Relaxed surfaces of Pd4InSn (Pmc21)

Miller indices refer to the conventional cell with roughly a = 4.3 Å, b = 8.2 Å, c = 5.6 Å. A slab's termination, or an adsorbate's site, needn't be the most stable one. Unless it was free, the lattice is the bulk crystal's, which may come from another functional.

A (001) slab (4 In, 16 Pd and 4 Sn atoms), relaxed in r2SCAN with the first 10 atoms held:
24
Lattice="4.2596 0 0 0 8.2579 0 0 0 24.9775" pbc="T T F"
Pd 2.13 6.772 10.531
Sn 2.13 1.209 10.695
In 0 5.291 11.38
Pd 0 2.586 11.536
Pd 0 7.968 12.13
Pd 2.13 4.364 12.848
Pd 2.13 1.486 13.369
Sn 2.13 7.049 13.534
In 0 2.967 14.219
Pd 0 5.672 14.375
Pd 2.13 4.59 7.375
Sn 2.13 7.21 7.815
Pd 2.13 1.623 7.992
In 0 3.164 8.284
Pd 0 5.829 8.756
Pd 0 0.319 9.262
Pd 2.13 3.867 10.02
Pd 0 0.314 14.942
Pd 2.13 3.897 15.732
Pd 2.13 6.649 16.148
Sn 2.13 1.014 16.712
Pd 0 2.513 16.913
In 0 5.194 17.129
Pd 0 7.844 17.565

A (001) slab (8 In, 32 Pd and 8 Sn atoms), relaxed in r2SCAN with the first 18 atoms held:
48
Lattice="8.2579 0 0 0 8.5191 0 0 0 25.6954" pbc="T T F"
Pd 1.486 2.13 11.248
Pd 1.486 6.389 11.248
Sn 7.049 2.13 11.413
Sn 7.049 6.389 11.413
In 2.967 0 12.098
In 2.967 4.26 12.098
Pd 5.672 0 12.254
Pd 5.672 4.26 12.254
Pd 0.29 0 12.848
Pd 0.29 4.26 12.848
Pd 3.894 2.13 13.566
Pd 3.894 6.389 13.566
Pd 6.772 2.13 14.087
Pd 6.772 6.389 14.087
Sn 1.209 2.13 14.252
Sn 1.209 6.389 14.252
In 5.291 0 14.937
In 5.291 4.26 14.937
Pd 8.241 0 7.506
Pd 3.758 2.145 8.058
Pd 3.758 6.374 8.058
Sn 1.147 2.184 8.467
Sn 1.147 6.335 8.467
Pd 6.715 2.1 8.703
Pd 6.715 6.419 8.703
In 5.131 0 8.935
In 5.195 4.26 8.988
Pd 2.453 0 9.441
Pd 2.513 4.26 9.464
Pd 7.999 4.26 9.981
Pd 7.958 0 10.145
Pd 4.398 2.13 10.722
Pd 4.398 6.389 10.722
Pd 2.583 0 15.034
Pd 2.599 4.26 15.059
Pd 7.959 4.26 15.636
Pd 7.952 0 15.778
Pd 4.309 2.143 16.452
Pd 4.309 6.376 16.452
Pd 1.544 2.092 16.875
Pd 1.544 6.427 16.875
Sn 7.172 2.135 17.278
Sn 7.172 6.384 17.278
Pd 5.703 0 17.627
In 3.004 0 17.743
Pd 5.691 4.26 17.665
In 2.99 4.26 17.822
Pd 0.331 4.26 18.251

A (102) slab (10 In, 40 Pd and 10 Sn atoms), relaxed in r2SCAN with the first 12 atoms held:
60
Lattice="8.2579 0 0 0 10.2378 0 0 0 24.413" pbc="T T F"
In 5.291 2.572 11.895
Pd 3.894 5.105 11.935
In 2.967 7.691 11.895
Pd 4.364 10.224 11.935
Pd 2.586 2.486 12.025
Pd 5.672 7.605 12.025
Pd 6.772 4.816 12.369
Pd 1.486 9.935 12.369
Pd 7.968 2.157 12.518
Sn 1.209 4.725 12.506
Pd 0.29 7.276 12.518
Sn 7.049 9.843 12.506
In 2.966 0.569 7.105
In 5.292 5.688 7.105
Pd 4.396 3.099 7.329
Pd 3.862 8.218 7.329
Pd 5.646 0.394 7.446
Pd 2.612 5.513 7.446
Sn 7.114 2.627 7.617
Sn 1.143 7.746 7.617
Pd 0.279 0.114 7.826
Pd 1.539 2.788 7.762
Pd 7.979 5.233 7.826
Pd 6.719 7.907 7.762
Pd 3.915 1.51 9.58
Pd 5.739 3.997 9.62
In 2.996 4.096 9.615
Pd 4.343 6.629 9.58
Pd 2.518 9.116 9.62
In 5.262 9.215 9.615
Pd 6.803 1.277 9.997
Pd 1.455 6.396 9.997
Sn 1.231 1.166 10.105
Sn 7.027 6.285 10.105
Pd 0.283 3.725 10.186
Pd 7.974 8.843 10.186
In 2.954 1.003 14.289
Pd 4.347 3.536 14.293
In 5.304 6.122 14.289
Pd 3.911 8.655 14.293
Pd 5.654 0.908 14.391
Pd 2.604 6.027 14.391
Sn 7.062 3.201 14.802
Pd 1.533 3.287 14.753
Sn 1.196 8.32 14.802
Pd 6.725 8.406 14.753
Pd 0.277 0.636 14.863
Pd 7.981 5.754 14.863
Pd 3.88 2.014 16.63
Pd 4.378 7.133 16.63
Pd 5.696 4.498 16.667
Pd 2.562 9.617 16.667
In 2.998 4.64 16.776
In 5.26 9.758 16.776
Pd 6.785 1.774 16.956
Pd 1.473 6.893 16.956
Pd 0.283 4.158 17.1
Pd 7.975 9.277 17.1
Sn 1.199 1.603 17.277
Sn 7.059 6.721 17.277

A (130) slab (10 In, 40 Pd and 10 Sn atoms), relaxed in r2SCAN:
60
Lattice="5.6777 0 0 0 15.2147 0 0 0 24.0751" pbc="T T F"
Sn 1.001 2.371 7.235
In 1.782 9.931 7.191
Pd 1.889 4.91 7.411
In 4.631 5.162 7.427
Pd 0.941 12.546 7.414
Sn 3.909 12.804 7.416
Pd 2.47 15.086 7.412
Pd 3.776 2.554 7.535
Pd 0.364 7.513 7.467
Pd 4.706 10.221 7.577
Pd 5.293 0.076 7.66
Pd 3.236 7.655 7.651
Pd 2.555 11.484 9.498
Pd 1.936 1.449 9.629
Pd 0.348 3.903 9.586
In 1.763 6.458 9.596
Sn 1.067 14.109 9.587
Pd 0.876 9.086 9.707
Pd 4.742 6.59 9.847
Sn 3.871 9.143 9.829
Pd 3.761 14.182 9.828
In 4.635 1.572 9.887
Pd 3.217 4.122 9.88
Pd 5.375 11.784 9.94
Pd 2.497 7.931 11.83
Pd 0.389 0.337 11.868
In 1.767 2.903 11.877
Sn 1.046 10.542 11.94
Pd 1.899 13.062 11.904
Pd 0.903 5.488 11.994
Sn 3.885 5.577 12.135
Pd 3.742 10.631 12.081
Pd 3.228 0.568 12.207
Pd 4.738 3.057 12.172
Pd 5.336 8.189 12.245
In 4.606 13.217 12.198
Pd 2.536 4.335 14.135
Pd 0.922 1.938 14.248
Sn 1.032 6.977 14.246
Pd 1.903 9.529 14.228
Pd 0.378 11.997 14.195
In 1.796 14.547 14.188
Pd 3.714 7.033 14.368
Pd 4.775 14.67 14.446
Sn 3.906 2.01 14.488
In 4.602 9.661 14.479
Pd 3.187 12.216 14.489
Pd 5.394 4.636 14.577
Pd 2.455 0.829 16.415
Pd 0.397 8.464 16.424
Pd 1.867 5.898 16.498
Pd 0.938 13.566 16.54
Pd 3.203 8.606 16.608
In 1.792 10.957 16.648
Pd 5.309 1.033 16.663
Sn 1.07 3.315 16.66
Pd 3.78 3.574 16.661
Pd 4.728 11.209 16.664
Sn 3.84 13.748 16.84
In 4.621 6.188 16.885

A (011) slab (6 In, 24 Pd and 6 Sn atoms), relaxed in r2SCAN with the first 12 atoms held:
36
Lattice="4.2596 0 0 0 10.0214 0 0 0 27.5967" pbc="T T F"
Sn 2.13 6.413 11.849
Pd 0 8.462 12.181
Pd 0 1.604 12.731
Pd 2.13 3.812 12.804
Sn 2.13 10.014 12.818
Pd 0 5.755 13.322
Pd 2.13 7.7 14.209
In 0 3.438 14.726
Pd 0 9.592 14.85
Pd 2.13 1.736 14.865
Pd 2.13 5.033 15.41
In 0 6.962 15.748
Sn 2.13 3.15 7.272
Pd 0 5.108 7.675
Sn 2.13 6.805 7.95
Pd 0 8.373 8.083
Pd 2.13 0.565 8.219
Pd 0 2.529 8.732
Pd 2.13 4.556 9.593
In 0 0.189 10.014
Pd 2.13 8.468 10.128
Pd 0 6.406 10.16
Pd 2.13 1.821 10.755
In 0 3.771 11.099
Sn 2.13 9.603 16.516
Pd 0 1.638 16.823
Pd 0 4.883 17.431
Sn 2.13 3.233 17.547
Pd 2.13 6.994 17.504
Pd 0 8.894 17.962
Pd 2.13 0.914 18.827
Pd 0 2.839 19.377
Pd 2.13 4.987 19.483
In 0 6.625 19.608
Pd 2.13 8.394 19.885
In 0 0.228 20.344

A (010) slab (4 In, 16 Pd and 4 Sn atoms), relaxed in r2SCAN with the first 11 atoms held:
24
Lattice="4.2596 0 0 0 5.6777 0 0 0 29.7559" pbc="T T F"
In 0 4.592 11.623
Pd 2.13 0.382 12.55
Pd 2.13 3.22 13.02
In 0 1.753 13.947
Pd 0 4.748 14.328
Pd 2.13 0.903 15.428
Sn 2.13 3.907 15.705
Pd 0 2.502 16.624
Pd 0 5.341 17.204
Sn 2.13 1.068 18.123
Pd 2.13 3.742 18.4
Pd 2.13 0.81 7.346
Sn 2.13 3.771 7.438
Pd 0 2.386 8.4
Pd 0 5.194 8.795
Sn 2.13 0.97 9.908
Pd 2.13 3.704 10.156
Pd 0 1.914 11.231
Pd 0 1.932 19.499
In 0 4.664 19.84
Pd 2.13 0.499 20.938
Pd 2.13 3.301 21.217
In 0 1.912 22.264
Pd 0 4.829 22.407

A (120) slab (8 In, 32 Pd and 8 Sn atoms), relaxed in r2SCAN with the first 18 atoms held:
48
Lattice="5.6777 0 0 0 11.8646 0 0 0 25.9934" pbc="T T F"
In 4.592 5.123 10.951
Sn 1.068 2.371 11.172
Pd 3.742 2.564 11.371
Pd 2.502 11.663 11.578
Pd 5.341 0.202 11.994
Pd 0.903 9.301 12.201
Sn 3.907 9.494 12.4
In 1.753 6.741 12.621
Pd 4.748 7.006 12.894
Pd 0.382 4.239 13.099
Pd 3.22 4.567 13.437
Pd 1.909 1.8 13.643
In 4.592 2.065 13.916
Sn 1.068 11.177 14.136
Pd 3.742 11.37 14.335
Pd 2.502 8.604 14.542
Pd 5.341 9.008 14.959
Pd 0.903 6.243 15.166
Pd 0.316 10.306 7.495
Pd 3.164 10.504 7.634
Pd 1.845 7.85 7.865
In 4.567 8.114 7.899
Sn 0.961 5.348 8.17
Pd 3.735 5.594 8.453
Pd 2.452 2.983 8.802
Sn 3.893 0.754 9.133
Pd 5.276 3.213 9.057
Pd 0.922 0.555 9.235
In 1.717 9.819 9.725
Pd 4.683 10.124 9.966
Pd 0.318 7.313 10.188
Pd 3.193 7.615 10.467
Pd 1.891 4.899 10.698
Sn 3.893 6.383 15.351
In 1.776 3.698 15.605
Pd 4.75 3.884 15.877
Pd 0.385 1.164 16.043
Pd 3.195 1.472 16.257
Pd 1.857 10.608 16.678
In 4.595 10.835 16.959
Pd 3.704 8.302 17.187
Sn 1.008 8.111 17.25
Pd 2.396 5.693 17.494
Pd 5.245 5.914 17.722
Pd 0.901 3.367 18.111
Sn 3.782 3.625 18.439
In 1.819 0.827 18.509
Pd 4.755 1.17 18.509

A (120) slab (16 In, 64 Pd and 16 Sn atoms), relaxed in r2SCAN:
96
Lattice="5.6777 0 0 0 23.7291 0 0 0 26.5367" pbc="T T F"
Pd 0.328 22.125 7.525
Pd 3.162 22.28 7.638
Pd 1.852 19.681 7.946
Sn 0.964 5.224 8.045
Pd 1.917 7.683 8.021
In 4.683 8.017 8.019
In 4.59 19.924 7.958
Sn 0.952 17.198 8.257
Pd 3.761 5.486 8.375
Pd 3.732 17.428 8.542
Pd 2.463 2.945 8.752
Pd 2.424 14.851 8.88
Sn 3.927 0.695 9.041
Pd 5.276 3.143 8.96
Pd 5.252 15.058 9.108
Pd 0.963 0.53 9.226
Sn 3.862 12.622 9.259
Pd 0.892 12.432 9.353
In 1.767 9.881 9.584
Pd 4.707 10.116 9.81
In 1.734 21.676 9.783
Pd 4.703 21.956 9.978
Pd 0.37 7.396 10.3
Pd 0.319 19.175 10.295
Pd 3.236 7.647 10.459
Pd 3.19 19.45 10.53
Pd 1.91 4.968 10.616
Pd 1.91 16.793 10.798
In 4.63 5.104 10.869
In 4.614 16.95 11.042
Sn 1.099 2.441 11.091
Sn 1.038 14.303 11.243
Pd 3.793 2.475 11.263
Pd 3.735 14.373 11.421
Pd 2.652 23.569 11.531
Pd 2.568 11.69 11.571
Pd 5.477 0.186 11.919
Pd 5.392 12.024 11.985
Pd 0.95 9.373 12.23
Sn 3.945 9.489 12.328
Pd 0.947 21.184 12.292
Sn 3.926 21.312 12.396
In 1.788 6.778 12.634
In 1.771 18.632 12.744
Pd 4.742 7.009 12.864
Pd 0.393 4.27 13.043
Pd 4.738 18.853 12.987
Pd 0.396 16.149 13.236
Pd 3.235 4.521 13.3
Pd 1.899 1.818 13.55
Pd 3.232 16.401 13.493
Pd 1.903 13.662 13.673
In 4.61 2.039 13.793
In 4.627 13.892 13.903
Sn 1.087 23.088 14.141
Sn 1.107 11.182 14.208
Pd 3.786 23.216 14.245
Pd 3.788 11.298 14.307
Pd 2.553 8.647 14.552
Pd 2.638 20.485 14.618
Pd 5.406 8.981 14.966
Pd 5.491 20.83 15.005
Pd 0.896 6.297 15.116
Sn 3.877 6.367 15.294
Pd 0.954 18.196 15.273
Sn 3.938 18.23 15.446
In 1.775 3.721 15.495
Pd 4.749 3.877 15.739
In 1.791 15.567 15.668
Pd 4.748 15.703 15.921
Pd 0.351 1.221 16.006
Pd 0.397 13.023 16.077
Pd 3.158 1.496 16.242
Pd 3.209 13.275 16.237
Pd 1.864 22.444 16.558
Pd 1.868 10.555 16.727
In 4.573 22.724 16.754
In 4.606 10.79 16.952
Pd 3.731 8.239 17.183
Sn 1.023 8.048 17.278
Pd 3.802 20.14 17.31
Pd 2.413 5.612 17.429
Sn 1.088 19.975 17.496
Pd 2.437 17.528 17.577
Pd 5.263 5.82 17.657
Pd 5.301 17.726 17.785
Pd 0.894 3.242 17.995
Pd 0.922 15.185 18.162
Sn 3.791 3.473 18.28
In 1.844 12.654 18.518
Pd 4.756 12.988 18.515
Sn 3.803 15.446 18.491
In 1.751 0.747 18.579
Pd 4.691 0.99 18.59
Pd 0.324 22.119 18.899
Pd 3.166 22.275 19.012
